Relaxed structures from a DFT study of these cases:
- MoCl5 adsorbed on a full inhibitor layer of bis(dimethylamino)dimethylsilane (bound by SiMe2(NMe2)2 + H* → SiC4H12N* + C2H7N; 3.1 per nm²) on amorphous Ta2O5 with 4.7 OH per nm²
- the reaction MoCl5 → MoCl4* + Cl* at a full inhibitor layer of bis(dimethylamino)dimethylsilane (bound by SiMe2(NMe2)2 + H* → SiC4H12N* + C2H7N; 3.1 per nm²) on amorphous Ta2O5 with 4.7 OH per nm²
- the reaction O-H* + MoCl5 → O-MoCl4* + HCl at a full inhibitor layer of bis(dimethylamino)dimethylsilane (bound by SiMe2(NMe2)2 + H* → SiC4H12N* + C2H7N; 3.1 per nm²) on amorphous Ta2O5 with 4.7 OH per nm²
- the reaction O-[C4H12NSi]* + MoCl5 → O-MoCl4* + [C4H12NSi]Cl at a full inhibitor layer of bis(dimethylamino)dimethylsilane (bound by SiMe2(NMe2)2 + H* → SiC4H12N* + C2H7N; 3.1 per nm²) on amorphous Ta2O5 with 4.7 OH per nm²
- MoCl5 adsorbed on a full inhibitor layer of bis(dimethylamino)dimethylsilane (bound by SiMe2(NMe2)2 + H* → SiC4H12N* + C2H7N; 3.1 per nm²), less one molecule per cell, on amorphous Ta2O5 with 4.7 OH per nm²
- the reaction O-H* + MoCl5 → O-MoCl4* + HCl at a full inhibitor layer of bis(dimethylamino)dimethylsilane (bound by SiMe2(NMe2)2 + H* → SiC4H12N* + C2H7N; 3.1 per nm²), less one molecule per cell, on amorphous Ta2O5 with 4.7 OH per nm²
- the reaction O-[C4H12NSi]* + MoCl5 → O-MoCl4* + [C4H12NSi]Cl at a full inhibitor layer of bis(dimethylamino)dimethylsilane (bound by SiMe2(NMe2)2 + H* → SiC4H12N* + C2H7N; 3.1 per nm²), less one molecule per cell, on amorphous Ta2O5 with 4.7 OH per nm²

They can include metastable forms and reference structures, such as a clean host or a free molecule. Learned potentials proposed many of the starting structures, and made any amorphous part.

A slab (C12H45N3O66Si3Ta24), relaxed in r2SCAN+rVV10 with the first 49 atoms held:
153
Lattice="11.1278 0 0 -0.443 11.4116 0 0 0 30" pbc="T T F"
H 3.724 9.519 6
H 2.882 7.387 6.176
O 2.842 9.295 6.318
O 2.924 6.495 6.567
H 0.595 9.244 6.573
H 1.854 0.684 7.546
O 0.745 9.534 7.479
H 6.773 5.905 7.679
O 9.882 7.999 7.74
O 7.698 6.181 7.752
O 4.599 10.291 7.785
O 2.536 0.328 8.125
O 4.84 5.154 8.054
Ta 2.679 9.712 8.248
Ta 3.183 6.081 8.387
O 7.596 0.341 8.471
O 9.711 10.951 8.577
H 5.228 4.593 8.747
O 1.61 5.16 8.701
O 10.525 2.332 8.774
O 10.202 5.142 8.752
Ta 9.133 6.652 8.841
O 3.209 7.957 8.753
Ta 5.841 0.005 9.033
O 1.934 2.64 8.963
Ta 10.502 9.309 9.037
O 4.866 1.625 9.154
Ta 9.224 1.087 9.33
Ta 0.371 3.85 9.551
O 7.918 2.576 9.663
O 1.227 9.525 9.707
Ta 3.028 1.444 9.814
O 8.508 8.423 9.819
O 3.427 10.754 9.916
O -0.254 7.551 10.129
O 3.652 5.793 10.381
O 8.093 5.995 10.474
O 5.946 4.169 10.618
O 5.814 10.594 10.649
Ta 7.89 4.029 10.814
O 9.86 3.814 10.904
O 9.649 0.663 11.041
O 5.704 8.032 10.97
O 10.435 9.963 11.014
O 1.763 1.004 11.234
O 3.557 2.826 11.165
O 1.224 3.877 11.188
Ta 7.494 7.897 11.373
O 2.809 8.551 11.393
Ta 4.336 4.615 11.547
Ta 0.816 8.462 11.535
Ta 4.379 9.51 11.624
Ta 0.228 0.009 12.216
O 1.294 6.744 12.377
O -0.049 2.032 12.544
O 7.742 9.394 12.465
O 3.795 11.218 12.526
O 8.004 3.526 12.59
Ta 1.94 2.717 12.711
O 1.016 10.005 12.696
O 10.309 8.077 12.779
O 2.93 4.609 12.939
O 5.381 5.538 12.866
Ta 10.047 3.599 12.981
O 9.97 5.442 12.96
O 7.718 6.831 13
O 4.759 8.951 13.357
O 1.619 0.874 13.75
O 9.715 11.107 13.691
O 3.515 2.333 13.767
O 0.792 3.925 13.817
Ta 1.751 5.882 13.948
Ta 3.474 0.373 14.09
Ta 9.658 6.985 14.106
Ta 8.205 10.164 14.179
O 6.727 11.303 14.183
Ta 6.494 5.951 14.324
O 2.95 7.157 14.496
O 9.427 3.15 14.739
O 0.172 6.542 14.947
O 8.665 8.458 14.942
O 2.87 10.087 14.991
O 8.323 5.656 15.143
O 6.245 4.272 15.219
Ta 4.089 8.627 15.248
H 3.169 3.967 15.342
O 5.593 7.179 15.287
O 4.813 0.817 15.46
O 2.647 4.725 15.651
Ta 7.972 3.677 15.823
Ta 6.475 0.172 16.041
H -0.097 9.563 16.036
O 5.442 9.754 15.975
H 0.012 11.323 15.999
O 7.359 1.972 16.138
O 8.079 10.763 16.185
H 3.104 5.137 16.485
C -0.22 10.467 16.639
O 3.418 8.118 16.976
H 7.224 8.574 17.208
H 0.704 6.28 17.266
H 0.542 10.435 17.424
Si 9.213 10.646 17.398
O 8.447 4.165 17.593
H 5.463 4.741 17.629
H 5.452 6.506 17.606
H 10.063 1.646 17.724
H 3.461 1.239 17.81
H 0.496 7.91 17.88
O 6.291 0.207 17.95
N 3.575 5.611 17.964
H 8.235 7.335 17.972
C 5.037 5.629 18.102
C 0.992 6.956 18.072
C 7.772 8.324 18.113
Si 2.825 7.201 18.179
C 9.649 0.847 18.347
H 8.459 3.522 18.31
H 3.45 3.561 18.407
N 8.766 9.336 18.412
H 2.807 11.055 18.522
H 8.628 1.108 18.634
H 1.928 4.443 18.571
C 3.58 0.665 18.733
C 3.003 4.504 18.735
H 6.015 3.032 18.907
H 7.046 8.24 18.935
H 0.597 6.56 19.011
Si 5.373 0.646 19.234
H 5.344 5.637 19.156
H 10.258 0.783 19.253
H 2.915 1.1 19.483
H 9.941 8.049 19.598
C 9.518 9.06 19.618
C 5.987 2.338 19.749
H 10.349 9.761 19.733
H 3.196 4.604 19.812
C 3.319 7.951 19.806
H 4.357 8.293 19.793
H 7.135 10.497 19.936
H 2.702 8.827 20.019
H 7.002 2.254 20.152
H 5.365 2.786 20.53
H 8.891 9.136 20.517
N 5.154 10.897 20.484
H 3.188 7.249 20.634
C 6.498 10.473 20.821
H 6.485 9.441 21.197
H 3.245 11.132 21.322
C 4.254 10.838 21.615
H 6.958 11.097 21.606
H 4.199 9.815 22.006
H 5.015 0.078 22.445

A slab (C12H45N3O66Si3Ta24), relaxed in r2SCAN+rVV10 with the first 49 atoms held:
153
Lattice="11.1278 0 0 -0.443 11.4116 0 0 0 30" pbc="T T F"
H 3.724 9.519 6
H 2.882 7.387 6.176
O 2.842 9.295 6.318
O 2.924 6.495 6.567
H 0.595 9.244 6.573
H 1.854 0.684 7.546
O 0.745 9.534 7.479
H 6.773 5.905 7.679
O 9.882 7.999 7.74
O 7.698 6.181 7.752
O 4.599 10.291 7.785
O 2.536 0.328 8.125
O 4.84 5.154 8.054
Ta 2.679 9.712 8.248
Ta 3.183 6.081 8.387
O 7.596 0.341 8.471
O 9.711 10.951 8.577
H 5.228 4.593 8.747
O 1.61 5.16 8.701
O 10.525 2.332 8.774
O 10.202 5.142 8.752
Ta 9.133 6.652 8.841
O 3.209 7.957 8.753
Ta 5.841 0.005 9.033
O 1.934 2.64 8.963
Ta 10.502 9.309 9.037
O 4.866 1.625 9.154
Ta 9.224 1.087 9.33
Ta 0.371 3.85 9.551
O 7.918 2.576 9.663
O 1.227 9.525 9.707
Ta 3.028 1.444 9.814
O 8.508 8.423 9.819
O 3.427 10.754 9.916
O -0.254 7.551 10.129
O 3.652 5.793 10.381
O 8.093 5.995 10.474
O 5.946 4.169 10.618
O 5.814 10.594 10.649
Ta 7.89 4.029 10.814
O 9.86 3.814 10.904
O 9.649 0.663 11.041
O 5.704 8.032 10.97
O 10.435 9.963 11.014
O 1.763 1.004 11.234
O 3.557 2.826 11.165
O 1.224 3.877 11.188
Ta 7.494 7.897 11.373
O 2.809 8.551 11.393
Ta 4.327 4.615 11.553
Ta 0.806 8.436 11.551
Ta 4.376 9.5 11.611
Ta 0.228 -0.001 12.213
O -0.043 2.025 12.539
O 1.292 6.79 12.457
O 7.709 9.399 12.474
O 3.784 11.171 12.533
O 8.006 3.53 12.591
Ta 1.95 2.715 12.71
O 10.248 8.081 12.732
O 1.007 9.997 12.71
O 5.37 5.551 12.861
Ta 10.05 3.592 12.972
O 2.924 4.606 12.961
O 9.986 5.433 12.983
O 7.71 6.82 12.989
O 4.773 8.919 13.358
O 3.56 2.268 13.672
O 9.699 11.105 13.686
O 1.608 0.871 13.782
O 0.784 3.901 13.829
Ta 1.767 5.856 14.045
Ta 3.455 0.352 14.085
Ta 9.651 7.002 14.092
Ta 8.185 10.178 14.175
O 6.726 11.351 14.192
Ta 6.506 5.934 14.307
O 3.022 7.085 14.574
O 9.415 3.134 14.737
O 8.657 8.476 14.935
O 0.146 6.638 14.955
O 2.892 10.042 14.999
O 8.326 5.657 15.144
O 6.268 4.233 15.171
Ta 4.141 8.617 15.219
O 5.649 7.16 15.312
O 4.795 0.801 15.459
Ta 7.968 3.66 15.819
O 2.211 4.878 15.803
H 1.763 4.028 15.866
Ta 6.462 0.183 16.046
O 5.486 9.745 15.958
H -0.06 11.266 15.951
H -0.129 9.513 16.121
O 7.354 1.971 16.227
O 8.061 10.771 16.198
C -0.265 10.455 16.658
H 2.934 5.306 17.048
O 3.527 8.116 17.023
H 7.469 8.383 17.096
H 0.669 6.854 17.249
H 5.257 6.188 17.325
H 0.505 10.505 17.434
Si 9.176 10.675 17.425
H 5.031 4.433 17.474
O 8.428 4.237 17.579
H 3.439 1.585 17.706
H 9.944 1.677 17.693
H 8.688 5.159 17.691
C 4.825 5.398 17.938
H 8.696 7.367 17.876
O 6.205 0.199 17.956
N 3.355 5.585 18.014
C 7.993 8.208 18.033
H 2.757 11.3 18.095
C 1.006 7.312 18.184
H 0.617 8.332 18.202
Si 2.852 7.349 18.25
C 9.641 0.871 18.366
C 3.491 0.855 18.519
N 8.674 9.403 18.483
H 8.657 1.123 18.765
H 3.101 3.631 18.76
H 7.259 7.889 18.787
H 6.144 3.031 18.933
H 1.672 4.675 18.902
H 5.254 5.421 18.94
C 2.757 4.641 18.983
H 0.568 6.775 19.028
Si 5.238 0.723 19.159
H 10.36 0.855 19.189
H 2.756 1.132 19.278
C 5.903 2.363 19.762
H 10.034 8.437 19.801
C 9.281 9.238 19.786
H 6.67 10.154 19.79
C 3.558 7.861 19.881
H 3.58 8.955 19.937
H 3.06 4.904 19.997
H 4.595 7.534 19.983
H 9.764 10.161 20.112
H 6.832 2.205 20.317
H 5.205 2.876 20.429
N 4.841 10.951 20.421
H 8.522 8.98 20.537
H 2.988 7.477 20.729
C 6.101 10.294 20.71
H 5.919 9.311 21.162
H 3.544 0.243 21.363
H 6.724 10.866 21.419
C 4.043 11.16 21.611
H 3.799 10.2 22.083
H 5.003 0.362 22.367

A slab (C12Cl4H44MoN3O66Si3Ta24, net moment 1 μB), relaxed in r2SCAN+rVV10 with the first 49 atoms held:
157
Lattice="11.1278 0 0 -0.443 11.4116 0 0 0 30" pbc="T T F"
H 3.724 9.519 6
H 2.882 7.387 6.176
O 2.842 9.295 6.318
O 2.924 6.495 6.567
H 0.595 9.244 6.573
H 1.854 0.684 7.546
O 0.745 9.534 7.479
H 6.773 5.905 7.679
O 9.882 7.999 7.74
O 7.698 6.181 7.752
O 4.599 10.291 7.785
O 2.536 0.328 8.125
O 4.84 5.154 8.054
Ta 2.679 9.712 8.248
Ta 3.183 6.081 8.387
O 7.596 0.341 8.471
O 9.711 10.951 8.577
H 5.228 4.593 8.747
O 1.61 5.16 8.701
O 10.525 2.332 8.774
O 10.202 5.142 8.752
Ta 9.133 6.652 8.841
O 3.209 7.957 8.753
Ta 5.841 0.005 9.033
O 1.934 2.64 8.963
Ta 10.502 9.309 9.037
O 4.866 1.625 9.154
Ta 9.224 1.087 9.33
Ta 0.371 3.85 9.551
O 7.918 2.576 9.663
O 1.227 9.525 9.707
Ta 3.028 1.444 9.814
O 8.508 8.423 9.819
O 3.427 10.754 9.916
O -0.254 7.551 10.129
O 3.652 5.793 10.381
O 8.093 5.995 10.474
O 5.946 4.169 10.618
O 5.814 10.594 10.649
Ta 7.89 4.029 10.814
O 9.86 3.814 10.904
O 9.649 0.663 11.041
O 5.704 8.032 10.97
O 10.435 9.963 11.014
O 1.763 1.004 11.234
O 3.557 2.826 11.165
O 1.224 3.877 11.188
Ta 7.494 7.897 11.373
O 2.809 8.551 11.393
Ta 4.327 4.609 11.555
Ta 0.799 8.429 11.554
Ta 4.373 9.507 11.604
Ta -0.198 11.405 12.208
O 7.695 9.417 12.449
O 1.273 6.794 12.454
O 3.803 11.189 12.536
O -0.036 2.014 12.569
O 7.993 3.509 12.569
Ta 1.945 2.734 12.726
O 10.215 8.08 12.717
O 1.001 9.984 12.72
O 5.379 5.489 12.897
Ta 10.03 3.581 12.974
O 2.912 4.627 12.965
O 9.941 5.423 13.009
O 7.685 6.815 12.995
O 4.801 8.938 13.35
O 3.586 2.315 13.679
O 9.733 11.081 13.692
O 1.665 0.873 13.787
O 0.765 3.914 13.825
Ta 3.523 0.41 14.094
Ta 1.782 5.891 14.061
Ta 9.643 7.006 14.098
Ta 8.192 10.177 14.146
O 7.239 0.014 14.216
Ta 6.533 5.903 14.322
O 3.033 7.133 14.567
O 9.321 3.126 14.697
O 0.148 6.677 14.932
O 8.6 8.469 14.913
O 2.967 10.1 15.017
O 6.38 4.158 15.161
O 8.34 5.687 15.205
Ta 4.197 8.65 15.214
O 5.647 7.124 15.31
O 4.893 0.858 15.477
H 0.013 9.792 15.506
O 2.107 4.941 15.828
Ta 8.041 3.717 15.948
O 5.569 9.782 15.923
H 1.496 4.21 15.967
Ta 6.545 0.23 16.071
O 8.183 10.768 16.176
H 10.876 1.362 16.424
O 7.489 2.001 16.367
C -0.258 9.578 16.545
H 10.659 8.514 16.637
O 3.579 8.174 17.015
H 2.606 5.55 17.144
H 5.008 5.807 17.074
H 0.634 9.799 17.14
H 4.351 4.171 17.24
Si 9.5 10.677 17.162
C 10.661 0.944 17.414
Cl 10.191 4.213 17.364
H 3.219 0.912 17.666
C 4.487 5.128 17.746
H 7.389 8.919 17.739
O 7.461 4.48 17.831
H 9.969 1.61 17.921
O 6.247 0.173 17.981
H 0.47 0.921 17.974
H 2.916 10.601 17.966
N 3.151 5.699 18.064
C 3.423 0.171 18.444
Si 3.303 7.499 18.438
H 0.854 7.716 18.534
H 5.509 2.897 18.72
H 2.424 3.846 18.748
H 5.059 5.002 18.662
C 7.75 9.158 18.741
N 8.885 10.043 18.68
Si 5.124 0.502 19.126
C 2.456 4.883 19.086
H 5.646 7.279 19.144
H 2.636 0.259 19.198
Mo 8.545 4.624 19.225
H 1.438 5.247 19.216
C 1.687 8.01 19.175
H 8.021 8.234 19.269
H 1.658 9.097 19.271
H 6.92 9.617 19.291
C 5.328 2.284 19.602
C 4.727 7.654 19.596
Cl 9.836 6.428 19.729
H 4.884 8.711 19.828
H 10.44 10.893 19.791
C 9.622 10.18 19.909
H 2.996 4.933 20.032
H 4.45 2.676 20.123
H 1.53 7.581 20.167
H 10.039 9.211 20.222
H 6.183 2.414 20.267
Cl 9.145 2.691 20.255
H 4.572 7.114 20.533
N 4.974 10.923 20.523
H 7.411 0.162 20.58
H 8.976 10.529 20.722
Cl 6.999 5.172 20.847
H 3.015 10.235 20.836
C 6.2 11.192 21.256
C 3.906 10.498 21.405
H 6.579 10.274 21.722
H 4.212 9.61 21.971
H 6.498 0.526 22.053
H 3.629 11.272 22.139

A slab (C12Cl5H45MoN3O66Si3Ta24, net moment 1 μB), relaxed in r2SCAN+rVV10 with the first 49 atoms held:
159
Lattice="11.1278 0 0 -0.443 11.4116 0 0 0 30" pbc="T T F"
H 3.724 9.519 6
H 2.882 7.387 6.176
O 2.842 9.295 6.318
O 2.924 6.495 6.567
H 0.595 9.244 6.573
H 1.854 0.684 7.546
O 0.745 9.534 7.479
H 6.773 5.905 7.679
O 9.882 7.999 7.74
O 7.698 6.181 7.752
O 4.599 10.291 7.785
O 2.536 0.328 8.125
O 4.84 5.154 8.054
Ta 2.679 9.712 8.248
Ta 3.183 6.081 8.387
O 7.596 0.341 8.471
O 9.711 10.951 8.577
H 5.228 4.593 8.747
O 1.61 5.16 8.701
O 10.525 2.332 8.774
O 10.202 5.142 8.752
Ta 9.133 6.652 8.841
O 3.209 7.957 8.753
Ta 5.841 0.005 9.033
O 1.934 2.64 8.963
Ta 10.502 9.309 9.037
O 4.866 1.625 9.154
Ta 9.224 1.087 9.33
Ta 0.371 3.85 9.551
O 7.918 2.576 9.663
O 1.227 9.525 9.707
Ta 3.028 1.444 9.814
O 8.508 8.423 9.819
O 3.427 10.754 9.916
O -0.254 7.551 10.129
O 3.652 5.793 10.381
O 8.093 5.995 10.474
O 5.946 4.169 10.618
O 5.814 10.594 10.649
Ta 7.89 4.029 10.814
O 9.86 3.814 10.904
O 9.649 0.663 11.041
O 5.704 8.032 10.97
O 10.435 9.963 11.014
O 1.763 1.004 11.234
O 3.557 2.826 11.165
O 1.224 3.877 11.188
Ta 7.494 7.897 11.373
O 2.809 8.551 11.393
Ta 0.798 8.466 11.545
Ta 4.332 4.615 11.552
Ta 4.378 9.497 11.6
Ta 0.195 0.011 12.235
O 1.328 6.782 12.431
O -0.03 2.031 12.521
O 7.719 9.37 12.498
O 8.008 3.55 12.591
O 3.789 11.107 12.567
Ta 1.973 2.681 12.71
O 1 10.009 12.71
O 5.374 5.556 12.844
O 10.293 8.068 12.753
O 10.038 5.433 12.944
Ta 10.066 3.595 12.956
O 2.941 4.566 12.984
O 7.732 6.793 12.971
O 4.795 8.861 13.364
O 9.612 11.14 13.646
O 3.569 2.19 13.65
O 1.582 0.859 13.787
O 0.807 3.884 13.853
Ta 1.719 5.841 13.973
Ta 3.427 0.278 14.117
Ta 9.641 6.978 14.09
Ta 8.15 10.155 14.238
Ta 6.526 5.886 14.298
O 6.609 11.165 14.268
O 3.005 6.99 14.61
O 9.409 3.058 14.676
O 0.148 6.567 14.932
O 8.629 8.429 14.932
O 2.879 9.917 14.956
O 6.274 4.198 15.148
O 8.356 5.588 15.08
Ta 4.166 8.53 15.155
O 5.664 7.112 15.3
O 4.737 0.697 15.479
H -0.029 11.353 15.566
H -0.274 9.61 15.747
Ta 7.97 3.568 15.777
O 2.182 4.759 15.889
H 1.643 3.973 16.034
O 5.359 9.654 16.127
Ta 6.385 0.1 16.19
O 7.297 1.899 16.155
C -0.234 10.558 16.283
O 8.031 10.783 16.28
H 10.258 2.03 16.728
H 2.334 5.162 16.776
O 3.458 7.804 17.029
H 0.621 10.499 16.956
H 8.116 6.756 17.093
H 7.053 8.131 17.116
Si 9.393 11.046 17.247
H 4.531 2.867 17.429
O 8.564 4.133 17.474
C 10.087 1.436 17.629
H 5.069 5.591 17.559
H 8.935 4.992 17.701
C 7.687 7.512 17.753
H 3.332 1.663 17.893
Cl 0.365 7.812 17.85
O 6.037 0.344 18.02
H 8.493 8.146 18.123
H 11.001 1.501 18.23
H 9.287 1.887 18.213
H 6.31 4.488 18.195
C 4.093 2.345 18.283
Cl 2.601 10.261 18.347
C 5.644 5.311 18.445
Mo 2.528 7.939 18.514
N 9.226 10.198 18.747
H 7.123 10.042 18.782
H 3.603 3.085 18.915
Cl 2.371 5.56 18.851
Si 6.639 6.736 19.046
H 7.466 2.777 19.053
Si 5.388 1.368 19.191
H 4.937 4.958 19.192
H 0.156 10.447 19.173
C 7.96 10.222 19.452
Cl 5.093 8.166 19.572
C 10.327 10.381 19.687
C 6.831 2.356 19.831
H 9.32 7.307 19.903
H 7.791 11.185 19.956
H 2.701 1.263 20.177
H 7.946 9.444 20.224
H 10.198 11.293 20.293
H 6.456 3.181 20.441
H 10.386 9.53 20.373
N 4.663 0.587 20.527
H 7.46 1.741 20.478
N 7.51 6.381 20.462
C 8.847 6.855 20.774
Cl 2.149 8.166 20.809
C 3.274 0.711 20.919
H 2.367 11.135 21.035
H 9.477 6.021 21.105
H 6.01 11.09 21.159
H 5.84 5.457 21.352
C 4.983 11.234 21.493
C 6.845 5.793 21.612
H 8.833 7.599 21.582
H 4.541 10.241 21.636
H 3.188 1.239 21.88
H 7.41 4.932 21.986
H 6.752 6.52 22.429
H 5.451 0.322 22.472

A slab (C8Cl4H33MoN2O66Si2Ta24, net moment 1 μB), relaxed in r2SCAN+rVV10 with the first 49 atoms held:
140
Lattice="11.1278 0 0 -0.443 11.4116 0 0 0 30" pbc="T T F"
H 3.724 9.519 6
H 2.882 7.387 6.176
O 2.842 9.295 6.318
O 2.924 6.495 6.567
H 0.595 9.244 6.573
H 1.854 0.684 7.546
O 0.745 9.534 7.479
H 6.773 5.905 7.679
O 9.882 7.999 7.74
O 7.698 6.181 7.752
O 4.599 10.291 7.785
O 2.536 0.328 8.125
O 4.84 5.154 8.054
Ta 2.679 9.712 8.248
Ta 3.183 6.081 8.387
O 7.596 0.341 8.471
O 9.711 10.951 8.577
H 5.228 4.593 8.747
O 1.61 5.16 8.701
O 10.525 2.332 8.774
O 10.202 5.142 8.752
Ta 9.133 6.652 8.841
O 3.209 7.957 8.753
Ta 5.841 0.005 9.033
O 1.934 2.64 8.963
Ta 10.502 9.309 9.037
O 4.866 1.625 9.154
Ta 9.224 1.087 9.33
Ta 0.371 3.85 9.551
O 7.918 2.576 9.663
O 1.227 9.525 9.707
Ta 3.028 1.444 9.814
O 8.508 8.423 9.819
O 3.427 10.754 9.916
O -0.254 7.551 10.129
O 3.652 5.793 10.381
O 8.093 5.995 10.474
O 5.946 4.169 10.618
O 5.814 10.594 10.649
Ta 7.89 4.029 10.814
O 9.86 3.814 10.904
O 9.649 0.663 11.041
O 5.704 8.032 10.97
O 10.435 9.963 11.014
O 1.763 1.004 11.234
O 3.557 2.826 11.165
O 1.224 3.877 11.188
Ta 7.494 7.897 11.373
O 2.809 8.551 11.393
Ta 4.334 4.617 11.558
Ta 0.794 8.465 11.552
Ta 4.37 9.509 11.571
Ta 0.204 0.016 12.232
O -0.039 2.035 12.532
O 1.349 6.806 12.479
O 7.734 9.383 12.465
O 8.004 3.528 12.589
O 3.797 11.111 12.551
Ta 1.961 2.702 12.711
O 1.014 10.018 12.695
O 10.303 8.064 12.766
O 9.998 5.436 12.945
O 5.37 5.549 12.866
Ta 10.046 3.594 12.976
O 2.931 4.583 12.977
O 7.71 6.805 12.985
O 4.792 8.857 13.337
O 3.574 2.213 13.63
O 9.671 11.122 13.681
O 1.587 0.872 13.794
O 0.788 3.908 13.836
Ta 1.725 5.842 14.011
Ta 3.434 0.309 14.096
Ta 9.634 6.971 14.1
Ta 8.166 10.165 14.201
O 6.65 11.223 14.19
Ta 6.507 5.907 14.334
O 9.421 3.118 14.722
O 2.992 6.984 14.728
O 8.625 8.433 14.91
O 2.863 9.948 14.929
O 0.138 6.545 14.956
O 8.333 5.621 15.124
Ta 4.163 8.569 15.101
O 6.264 4.214 15.178
O 5.626 7.122 15.336
O 4.743 0.725 15.46
Ta 7.96 3.602 15.819
O 2.235 4.646 15.812
H -0.067 10.925 15.912
O 5.378 9.68 16.016
Ta 6.421 0.123 16.106
O 7.343 1.894 16.114
H 1.582 4.017 16.137
H -0.241 9.186 16.207
O 7.997 10.697 16.203
H 2.809 4.917 16.57
C -0.332 10.174 16.663
O 3.419 8.168 17.125
H 7.26 8.329 17.093
Si 9.132 10.509 17.44
O 8.504 4.095 17.549
H 0.422 10.221 17.455
H 10.064 1.487 17.661
H 8.528 7.272 17.743
H 3.558 1.842 17.836
O 6.133 0.265 17.948
H 8.665 4.989 17.87
C 7.835 8.101 17.988
Cl 4.029 5.298 18.135
C 9.678 0.719 18.339
Cl 0.982 6.276 18.419
H 3.058 0.269 18.492
N 8.544 9.269 18.469
Mo 2.99 7.404 18.591
H 8.703 1.051 18.697
C 3.559 1.21 18.73
H 6.148 3.217 18.754
H 7.141 7.743 18.757
H 10.361 0.672 19.19
Si 5.32 0.925 19.249
H 2.979 1.729 19.497
C 6.167 2.542 19.612
H 9.978 8.214 19.632
C 9.227 9.01 19.726
Cl 1.816 9.084 19.667
H 7.211 2.403 19.9
H 6.941 10.625 20.024
H 9.738 9.905 20.086
Cl 4.559 7.578 20.245
H 5.66 3.054 20.436
H 8.503 8.707 20.492
N 4.982 11.195 20.517
C 6.286 10.684 20.896
H 3.494 0.107 21.271
H 6.185 9.67 21.299
C 4.019 11.142 21.599
H 6.774 11.3 21.668
H 3.875 10.106 21.923
H 4.783 0.317 22.474
